Relaxed structures from a DFT study of a free-standing (-111) film of 6 cation layers cut from monoclinic (P21/c) HfO2; bare, doped with 1 Ta for Hf and 1 N for O per 44 Å² cell

They can include metastable forms, forms that only their symmetry keeps from distorting, and reference structures, such as a clean host or a free molecule. Many lattices were held, and may come from another functional. Learned potentials proposed many of the starting structures, and made any amorphous part.

A film (23 Hf, 1 N, 47 O and 1 Ta atoms), relaxed in r2SCAN+rVV10:
72
Lattice="6.6928 0 0 3.2212 6.5086 0 0 0 32.2" pbc="T T F"
O 8.472 4.342 6.999
O 5.516 3.491 7.437
O 0.289 0.148 7.554
O 3.373 2.321 7.903
Hf 3.535 4.432 7.888
Hf 5.36 1.548 8.158
O 7.217 6.47 8.181
Hf 2.069 0.839 8.446
Hf 7.12 4.416 8.43
O 7.309 2.28 8.938
O 5.126 5.365 9.148
O 2.353 4.517 9.492
O 5.113 1.85 10.117
O 2.352 1.12 10.496
O 6.862 4.204 10.727
Hf 7.066 2.041 11.04
O 3.406 6.507 11.165
Hf 5.35 5.579 11.269
Hf 8.805 4.946 11.469
O 4.054 4.043 11.612
Hf 3.843 2.025 11.743
O 7.307 6.361 12.03
O 1.884 2.92 12.25
O 5.77 2.144 12.612
O 5.139 6.029 13.278
O 9.042 5.215 13.652
O 3.612 1.804 13.872
Hf 7.068 6.124 14.168
O 6.872 4.097 14.296
Hf 2.116 3.215 14.437
Hf 5.579 2.543 14.613
O 0.824 1.659 14.741
Hf 3.85 6.139 14.857
O 4.087 3.956 15.176
O 5.346 0.538 15.382
O 5.783 6.239 15.753
O 1.916 3.628 16.423
O 5.825 2.824 16.797
O 3.613 5.922 17.003
Hf 3.85 3.738 17.317
O 3.654 1.711 17.445
Hf 5.59 0.821 17.576
Hf 2.363 0.149 17.737
O 7.517 5.773 17.867
Hf 7.322 3.75 18.007
O 0.869 1.56 18.318
O 5.348 4.657 18.524
O 2.56 3.874 18.896
O 5.396 1.197 19.579
O 2.607 0.417 19.915
O 7.087 3.513 20.137
Hf 7.34 1.328 20.444
O 3.662 5.828 20.644
Hf 5.595 4.916 20.705
Hf 2.354 4.259 20.903
O 4.315 3.357 20.978
Hf 4.09 1.309 21.154
O 7.537 5.649 21.496
N 2.135 2.229 21.739
O 6.032 1.511 22.089
O 5.379 5.277 22.716
O 2.55 4.476 23.087
O 3.842 1.04 23.316
Ta 2.379 2.484 23.61
Hf 7.292 5.43 23.76
Hf 5.814 1.793 24.021
O 7.242 3.348 24.053
O 1.186 1.037 24.236
Hf 4.187 5.397 24.29
O 4.147 3.173 24.523
O 8.928 6.381 24.743
O 5.924 5.446 25.201

A film (23 Hf, 1 N, 47 O and 1 Ta atoms), relaxed in r2SCAN+rVV10:
72
Lattice="6.6928 0 0 3.2212 6.5086 0 0 0 32.1" pbc="T T F"
O 8.473 4.317 6.994
O 5.517 3.466 7.432
O 0.291 0.123 7.549
O 3.374 2.295 7.896
Hf 3.536 4.407 7.883
Hf 5.361 1.522 8.153
O 7.219 6.444 8.176
Hf 2.07 0.814 8.442
Hf 7.121 4.39 8.425
O 7.309 2.254 8.934
O 5.127 5.34 9.143
O 2.354 4.489 9.487
O 5.113 1.824 10.113
O 2.352 1.094 10.492
O 6.862 4.178 10.722
Hf 7.066 2.014 11.036
O 3.406 6.48 11.158
Hf 5.35 5.552 11.265
Hf 8.805 4.92 11.465
O 4.055 4.017 11.609
Hf 3.843 1.999 11.739
O 7.307 6.335 12.026
O 1.884 2.894 12.246
O 5.77 2.115 12.609
O 5.138 6.006 13.274
O 9.041 5.19 13.647
O 3.611 1.778 13.868
Hf 7.067 6.098 14.165
O 6.871 4.07 14.29
Hf 2.115 3.189 14.432
Hf 5.579 2.515 14.609
O 0.824 1.633 14.741
Hf 3.848 6.113 14.854
O 4.086 3.929 15.17
O 5.346 0.512 15.379
O 5.782 6.207 15.749
O 1.916 3.605 16.418
O 5.825 2.798 16.795
O 3.612 5.899 17.002
Hf 3.848 3.71 17.31
O 3.65 1.683 17.429
Hf 5.587 0.797 17.581
Hf 2.359 0.124 17.732
O 7.516 5.746 17.866
Hf 7.322 3.723 18.001
O 0.87 1.535 18.324
O 5.341 4.628 18.521
O 2.566 3.838 18.896
O 5.377 1.195 19.576
O 2.625 0.366 19.9
O 7.08 3.514 20.125
Hf 0.653 1.311 20.455
O 3.654 5.806 20.641
Hf 5.583 4.897 20.684
Hf 2.349 4.209 20.901
O 4.322 3.352 21.018
Hf 4.063 1.306 21.148
O 7.517 5.603 21.569
N 2.138 2.207 21.689
O 6.017 1.49 22.087
O 5.38 5.36 22.714
O 2.556 4.527 23.097
O 3.854 0.988 23.322
Hf 2.372 2.47 23.67
Ta 7.297 5.42 23.708
O 7.143 3.44 23.922
Hf 5.778 1.796 24.006
Hf 4.161 5.4 24.257
O 1.047 1.024 24.365
O 4.245 3.228 24.556
O 8.8 6.303 24.721
O 6.039 5.512 25.106

A film (23 Hf, 1 N, 47 O and 1 Ta atoms), relaxed in r2SCAN+rVV10:
72
Lattice="6.6928 0 0 3.2212 6.5086 0 0 0 32.2" pbc="T T F"
O 8.476 4.324 7.007
O 5.521 3.474 7.445
O 0.294 0.13 7.562
O 3.378 2.301 7.907
Hf 3.54 4.414 7.896
Hf 5.365 1.53 8.165
O 7.223 6.452 8.191
Hf 7.125 4.397 8.438
Hf 2.074 0.821 8.454
O 7.313 2.262 8.945
O 5.131 5.347 9.156
O 2.359 4.493 9.501
O 5.117 1.837 10.124
O 2.357 1.104 10.503
O 6.866 4.188 10.735
Hf 7.071 2.025 11.047
O 3.41 6.49 11.166
Hf 5.355 5.563 11.278
Hf 8.81 4.932 11.476
O 4.06 4.029 11.625
Hf 3.848 2.01 11.75
O 7.311 6.346 12.037
O 1.889 2.905 12.257
O 5.775 2.124 12.62
O 5.142 6.024 13.285
O 9.046 5.204 13.658
O 3.616 1.791 13.88
Hf 7.072 6.112 14.177
O 6.875 4.083 14.296
Hf 2.12 3.204 14.441
Hf 5.584 2.528 14.621
O 0.83 1.648 14.756
Hf 3.852 6.128 14.865
O 4.091 3.944 15.179
O 5.351 0.526 15.392
O 5.787 6.218 15.762
O 1.92 3.626 16.426
O 5.828 2.817 16.807
O 3.616 5.916 17.014
Hf 3.853 3.728 17.319
O 3.654 1.7 17.434
Hf 5.59 0.814 17.598
Hf 2.363 0.146 17.743
O 7.52 5.765 17.882
Hf 7.329 3.74 18.008
O 0.871 1.554 18.332
O 5.346 4.647 18.534
O 2.57 3.852 18.901
O 5.378 1.217 19.594
O 2.626 0.394 19.91
O 7.084 3.526 20.133
Hf 0.661 1.333 20.465
O 3.653 5.826 20.627
Hf 5.581 4.914 20.674
Hf 2.352 4.23 20.908
O 4.329 3.368 21.016
Hf 4.075 1.319 21.177
O 7.487 5.618 21.566
N 2.151 2.224 21.705
O 6.028 1.51 22.108
O 5.299 5.339 22.733
O 2.587 4.551 23.077
O 3.892 1.03 23.398
Hf 2.396 2.503 23.683
Hf 7.336 5.421 23.735
Hf 5.833 1.781 24.037
O 7.18 3.384 24.082
O 1.099 0.954 24.246
Ta 4.2 5.41 24.255
O 4.231 3.318 24.556
O 8.954 6.286 24.794
O 5.809 5.479 25.193

A bulk crystal (TaNO), relaxed in r2SCAN+rVV10 with the lattice free:
{"group": "P2_1/c", "cell": {"a": 4.96, "b": 5.029, "c": 5.176, "beta": 99.6}, "sites": [["N", "4e", 0.4431, 0.7439, 0.9798], ["O", "4e", 0.0626, 0.1731, 0.846], ["Ta", "4e", 0.2931, 0.045, 0.2157]]}

A film (23 Hf, 1 N, 47 O and 1 Ta atoms), relaxed in r2SCAN+rVV10:
72
Lattice="6.6928 0 0 3.2212 6.5086 0 0 0 32.2" pbc="T T F"
O 8.472 4.343 7.008
O 5.516 3.494 7.447
O 0.29 0.153 7.563
O 3.373 2.327 7.919
Hf 3.534 4.437 7.898
Hf 5.36 1.551 8.168
O 7.215 6.474 8.181
Hf 7.12 4.42 8.439
Hf 2.069 0.842 8.456
O 7.309 2.284 8.949
O 5.127 5.369 9.157
O 2.35 4.528 9.501
O 5.114 1.845 10.128
O 2.353 1.12 10.507
O 6.862 4.206 10.738
Hf 7.066 2.042 11.05
O 0.186 0 11.183
Hf 5.35 5.579 11.28
Hf 8.806 4.946 11.481
O 4.052 4.043 11.613
Hf 3.843 2.026 11.754
O 7.308 6.361 12.045
O 1.884 2.92 12.263
O 5.769 2.154 12.621
O 5.141 6.014 13.291
O 9.044 5.207 13.666
O 3.612 1.803 13.883
Hf 7.069 6.12 14.181
O 6.877 4.095 14.327
Hf 2.117 3.211 14.455
Hf 5.581 2.536 14.623
O 0.823 1.653 14.743
Hf 3.851 6.134 14.871
O 4.089 3.948 15.198
O 5.348 0.534 15.389
O 5.781 6.25 15.761
O 1.927 3.602 16.452
O 5.825 2.808 16.805
O 3.615 5.907 17.017
Hf 3.857 3.722 17.333
O 3.652 1.705 17.484
Hf 5.593 0.806 17.592
Hf 2.364 0.133 17.753
O 7.518 5.755 17.855
Hf 7.314 3.734 18.017
O 0.884 1.55 18.328
O 5.353 4.632 18.52
O 2.562 3.905 18.954
O 5.402 1.195 19.569
O 2.596 0.351 19.933
O 7.108 3.498 20.131
Hf 0.647 1.291 20.468
Hf 5.601 4.89 20.716
O 3.627 5.759 20.66
O 4.284 3.354 20.929
Ta 2.341 4.186 20.922
Hf 4.086 1.299 21.149
O 7.611 5.575 21.409
N 2.154 2.285 21.622
O 6.034 1.553 22.052
O 5.426 5.255 22.693
O 2.624 4.498 22.969
O 3.893 0.996 23.242
Hf 2.423 2.474 23.673
Hf 7.303 5.403 23.785
Hf 5.841 1.767 24.017
O 7.231 3.357 24.077
O 1.124 0.965 24.165
Hf 4.195 5.385 24.277
O 4.233 3.176 24.564
O 8.917 6.322 24.758
O 5.938 5.507 25.192

A film (23 Hf, 1 N, 47 O and 1 Ta atoms), relaxed in r2SCAN+rVV10:
72
Lattice="6.6928 0 0 3.2212 6.5086 0 0 0 32.2" pbc="T T F"
O 8.462 4.348 7.01
O 5.507 3.497 7.448
O 0.28 0.154 7.565
O 3.363 2.326 7.913
Hf 3.525 4.438 7.898
Hf 5.351 1.553 8.169
O 7.208 6.475 8.193
Hf 7.111 4.421 8.441
Hf 2.06 0.845 8.458
O 7.299 2.285 8.95
O 5.117 5.371 9.158
O 2.343 4.522 9.503
O 5.103 1.856 10.128
O 2.343 1.125 10.507
O 6.852 4.21 10.738
Hf 7.056 2.045 11.052
O 0.175 0.003 11.175
Hf 5.341 5.584 11.28
Hf 8.795 4.951 11.48
O 4.044 4.049 11.622
Hf 3.833 2.031 11.755
O 7.298 6.367 12.042
O 1.874 2.925 12.261
O 5.759 2.15 12.625
O 5.129 6.034 13.288
O 9.034 5.218 13.664
O 3.602 1.812 13.885
Hf 7.059 6.129 14.179
O 6.862 4.103 14.312
Hf 2.106 3.221 14.45
Hf 5.569 2.546 14.628
O 7.506 1.663 14.748
Hf 3.84 6.145 14.867
O 4.077 3.961 15.199
O 5.335 0.542 15.392
O 5.774 6.249 15.76
O 1.902 3.62 16.438
O 5.827 2.812 16.814
O 3.606 5.948 17.017
Hf 3.833 3.741 17.338
O 3.643 1.719 17.476
Hf 5.579 0.827 17.599
Hf 2.35 0.149 17.748
O 7.501 5.784 17.878
Hf 7.308 3.762 18.024
O 0.875 1.565 18.402
O 5.336 4.659 18.523
O 2.54 3.92 18.9
O 5.426 1.233 19.588
O 2.57 0.401 19.901
O 7.042 3.469 20.137
Ta 0.663 1.326 20.48
O 3.647 5.904 20.634
Hf 5.579 4.912 20.728
Hf 2.308 4.238 20.932
O 4.277 3.372 20.987
Hf 4.057 1.317 21.14
O 7.51 5.646 21.423
N 2.057 2.183 21.627
O 6.07 1.516 22.011
O 5.352 5.309 22.7
O 2.562 4.505 23.034
O 3.891 1.053 23.225
Hf 2.383 2.488 23.686
Hf 7.267 5.434 23.766
Hf 5.808 1.794 24.01
O 7.166 3.379 24.008
O 1.092 1.006 24.249
Hf 4.156 5.404 24.3
O 4.203 3.189 24.584
O 8.87 6.365 24.755
O 5.915 5.515 25.19

A film (23 Hf, 1 N, 47 O and 1 Ta atoms), relaxed in r2SCAN+rVV10:
72
Lattice="6.6928 0 0 3.2212 6.5086 0 0 0 32.2" pbc="T T F"
O 8.458 4.344 7.006
O 5.502 3.495 7.444
O 0.275 0.154 7.561
O 3.359 2.329 7.92
Hf 3.52 4.438 7.896
Hf 5.345 1.552 8.166
O 7.201 6.475 8.179
Hf 7.106 4.421 8.437
Hf 2.055 0.843 8.455
O 7.294 2.285 8.948
O 5.112 5.37 9.155
O 2.335 4.531 9.498
O 5.099 1.845 10.127
O 2.338 1.12 10.505
O 6.847 4.206 10.736
Hf 7.051 2.042 11.049
O 0.172 0 11.182
Hf 5.335 5.579 11.279
Hf 8.79 4.946 11.478
O 4.037 4.042 11.611
Hf 3.829 2.025 11.753
O 7.293 6.361 12.042
O 1.87 2.92 12.259
O 5.753 2.152 12.621
O 5.126 6.014 13.29
O 9.026 5.21 13.663
O 3.598 1.798 13.882
Hf 7.054 6.118 14.179
O 6.859 4.092 14.32
Hf 2.101 3.208 14.448
Hf 5.566 2.534 14.626
O 7.5 1.649 14.738
Hf 3.833 6.132 14.868
O 4.074 3.948 15.189
O 5.331 0.531 15.399
O 5.766 6.242 15.761
O 1.904 3.598 16.435
O 5.815 2.804 16.815
O 3.598 5.913 17.012
Hf 3.838 3.725 17.329
O 3.637 1.697 17.455
Hf 5.566 0.805 17.596
Hf 2.348 0.132 17.743
O 7.503 5.754 17.853
Hf 7.316 3.734 18.022
O 0.839 1.53 18.359
O 5.343 4.646 18.53
O 2.551 3.872 18.898
O 5.318 1.181 19.615
O 2.669 0.404 19.915
O 7.08 3.5 20.155
Hf 7.339 1.315 20.475
O 3.692 5.802 20.626
Hf 5.614 4.911 20.717
O 4.335 3.283 20.946
Hf 2.347 4.237 20.92
Ta 4.049 1.329 21.166
O 7.543 5.693 21.434
N 2.205 2.177 21.64
O 5.972 1.517 22.039
O 5.386 5.199 22.709
O 2.562 4.482 23.043
O 3.879 1.003 23.201
Hf 2.392 2.462 23.687
Hf 7.277 5.387 23.777
Hf 5.806 1.758 24.026
O 7.189 3.336 24.067
O 1.089 0.945 24.161
Hf 4.164 5.371 24.29
O 4.207 3.138 24.586
O 8.864 6.339 24.774
O 5.912 5.498 25.194

A film (23 Hf, 1 N, 47 O and 1 Ta atoms), relaxed in r2SCAN+rVV10:
72
Lattice="6.6928 0 0 3.2212 6.5086 0 0 0 32.2" pbc="T T F"
O 8.47 4.333 7.02
O 5.514 3.485 7.458
O 0.288 0.143 7.574
O 3.371 2.317 7.929
Hf 3.533 4.427 7.91
Hf 5.358 1.541 8.178
O 7.213 6.463 8.192
Hf 2.067 0.832 8.467
Hf 7.118 4.41 8.45
O 7.308 2.274 8.961
O 5.124 5.359 9.168
O 2.349 4.518 9.513
O 5.11 1.837 10.137
O 2.352 1.108 10.517
O 6.86 4.201 10.748
Hf 7.064 2.034 11.061
O 3.405 6.5 11.197
Hf 5.349 5.571 11.29
Hf 8.803 4.936 11.494
O 4.051 4.035 11.623
Hf 3.84 2.021 11.763
O 7.306 6.354 12.065
O 1.88 2.912 12.27
O 5.766 2.145 12.627
O 5.135 5.998 13.305
O 9.053 5.188 13.679
O 3.612 1.817 13.896
Hf 7.061 6.113 14.194
O 6.869 4.094 14.339
Hf 2.111 3.207 14.48
Hf 5.574 2.531 14.632
O 7.506 1.651 14.749
Hf 3.844 6.134 14.88
O 4.099 3.945 15.282
O 5.34 0.525 15.39
O 5.774 6.29 15.768
O 1.937 3.644 16.45
O 5.82 2.772 16.777
O 3.58 5.873 17.006
Ta 3.882 3.718 17.381
O 3.664 1.767 17.499
Hf 5.589 0.797 17.591
Hf 2.331 0.085 17.771
O 7.511 5.77 17.878
Hf 7.283 3.732 18.016
O 0.855 1.534 18.305
N 5.285 4.579 18.488
O 2.596 3.85 18.86
O 5.405 1.186 19.585
O 2.591 0.432 19.934
O 7.13 3.487 20.142
Hf 7.329 1.311 20.45
O 3.639 5.807 20.587
Hf 5.585 4.888 20.677
Hf 2.358 4.271 20.926
O 4.289 3.335 21.024
Hf 4.101 1.292 21.154
O 7.529 5.641 21.448
O 2.125 2.215 21.695
O 6.059 1.498 22.072
O 5.344 5.335 22.682
O 2.568 4.479 23.026
O 3.861 1.058 23.25
Hf 2.405 2.498 23.743
Hf 7.263 5.429 23.746
Hf 5.808 1.791 24.031
O 7.174 3.377 24.009
O 1.103 1.019 24.289
Hf 4.166 5.415 24.285
O 4.184 3.192 24.63
O 8.874 6.351 24.737
O 5.918 5.505 25.18

A film (23 Hf, 1 N, 47 O and 1 Ta atoms), relaxed in r2SCAN+rVV10:
72
Lattice="6.6928 0 0 3.2212 6.5086 0 0 0 32.2" pbc="T T F"
O 8.473 4.364 7.012
O 5.516 3.518 7.452
O 0.291 0.176 7.568
O 3.373 2.352 7.93
Hf 3.535 4.462 7.901
Hf 5.359 1.574 8.173
O 7.214 6.497 8.179
Hf 7.12 4.444 8.442
Hf 2.07 0.865 8.463
O 7.309 2.307 8.956
O 5.127 5.392 9.165
O 2.35 4.559 9.503
O 5.113 1.86 10.133
O 2.354 1.138 10.513
O 6.862 4.232 10.741
Hf 7.065 2.064 11.057
O 0.19 0.023 11.203
Hf 5.351 5.602 11.289
Hf 8.805 4.965 11.483
O 4.052 4.065 11.612
Hf 3.842 2.05 11.761
O 7.31 6.382 12.057
O 1.884 2.945 12.26
O 5.765 2.186 12.622
O 5.152 6.021 13.314
O 9.041 5.224 13.665
O 3.611 1.817 13.889
Hf 7.077 6.136 14.184
O 6.87 4.121 14.345
Hf 2.116 3.226 14.469
Hf 5.579 2.555 14.631
O 7.514 1.663 14.72
Hf 3.838 6.147 14.868
O 4.1 3.969 15.199
O 5.347 0.542 15.381
O 5.787 6.312 15.815
O 1.914 3.634 16.431
O 5.828 2.771 16.807
O 3.634 5.937 16.987
Hf 3.857 3.72 17.359
O 3.634 1.664 17.527
Hf 5.601 0.817 17.582
Ta 2.357 0.06 17.756
O 7.512 5.788 17.802
Hf 7.306 3.751 18.028
O 0.936 1.487 18.291
N 5.375 4.729 18.488
O 2.546 3.91 18.899
O 5.453 1.179 19.572
O 2.639 0.453 19.893
O 7.114 3.459 20.151
Hf 0.677 1.309 20.45
O 3.678 5.817 20.634
Hf 5.614 4.898 20.675
Hf 2.378 4.27 20.923
O 4.316 3.335 20.981
Hf 4.141 1.299 21.146
O 7.556 5.642 21.432
O 2.163 2.211 21.693
O 6.087 1.508 22.066
O 5.386 5.31 22.692
O 2.596 4.47 23.039
O 3.894 1.051 23.24
Hf 2.439 2.49 23.745
Hf 7.293 5.42 23.755
Hf 5.84 1.783 24.03
O 7.21 3.367 24.028
O 1.135 1.004 24.27
Hf 4.197 5.406 24.288
O 4.218 3.179 24.633
O 8.904 6.349 24.742
O 5.949 5.501 25.188

A film (23 Hf, 1 N, 47 O and 1 Ta atoms), relaxed in r2SCAN+rVV10:
72
Lattice="6.6928 0 0 3.2212 6.5086 0 0 0 32.2" pbc="T T F"
O 8.457 4.328 7.023
O 5.5 3.481 7.458
O 0.275 0.139 7.574
O 3.358 2.314 7.936
Hf 3.519 4.423 7.912
Hf 5.344 1.538 8.177
O 7.199 6.46 8.188
Hf 2.054 0.827 8.468
Hf 7.103 4.407 8.453
O 7.294 2.27 8.96
O 5.111 5.355 9.171
O 2.333 4.518 9.515
O 5.1 1.83 10.137
O 2.335 1.107 10.519
O 6.844 4.191 10.751
Hf 7.052 2.03 11.059
O 3.394 6.496 11.2
Hf 5.333 5.566 11.302
Hf 8.79 4.936 11.493
O 4.035 4.028 11.628
Hf 3.826 2.012 11.759
O 7.294 6.349 12.048
O 1.868 2.912 12.272
O 5.751 2.137 12.628
O 5.133 5.984 13.313
O 9.02 5.207 13.693
O 3.597 1.783 13.884
Hf 7.044 6.102 14.185
O 6.863 4.074 14.332
Hf 2.104 3.193 14.454
Hf 5.567 2.523 14.62
O 0.809 1.635 14.736
Hf 3.822 6.121 14.921
O 4.089 3.925 15.199
O 5.306 0.545 15.437
O 5.787 6.207 15.778
O 1.907 3.601 16.44
O 5.842 2.741 16.836
N 3.545 5.963 17.077
Hf 3.855 3.748 17.331
O 3.676 1.685 17.423
Ta 5.633 0.769 17.56
Hf 2.337 0.153 17.736
O 7.566 5.809 17.884
Hf 7.339 3.741 18.017
O 0.866 1.601 18.34
O 5.403 4.643 18.519
O 2.561 3.816 18.915
O 5.419 1.16 19.511
O 2.601 0.429 19.929
O 7.092 3.496 20.171
Hf 0.659 1.323 20.436
O 3.661 5.814 20.588
Hf 5.602 4.91 20.704
Hf 2.362 4.278 20.908
O 4.309 3.34 20.987
Hf 4.116 1.305 21.122
O 7.547 5.659 21.445
O 2.146 2.224 21.681
O 6.06 1.504 22.039
O 5.367 5.315 22.688
O 2.586 4.483 23.033
O 3.874 1.062 23.223
Hf 2.424 2.501 23.729
Hf 7.285 5.433 23.744
Hf 5.822 1.794 24.005
O 7.19 3.379 24.002
O 1.116 1.015 24.25
Hf 4.18 5.417 24.287
O 4.205 3.187 24.621
O 8.887 6.364 24.734
O 5.934 5.515 25.177
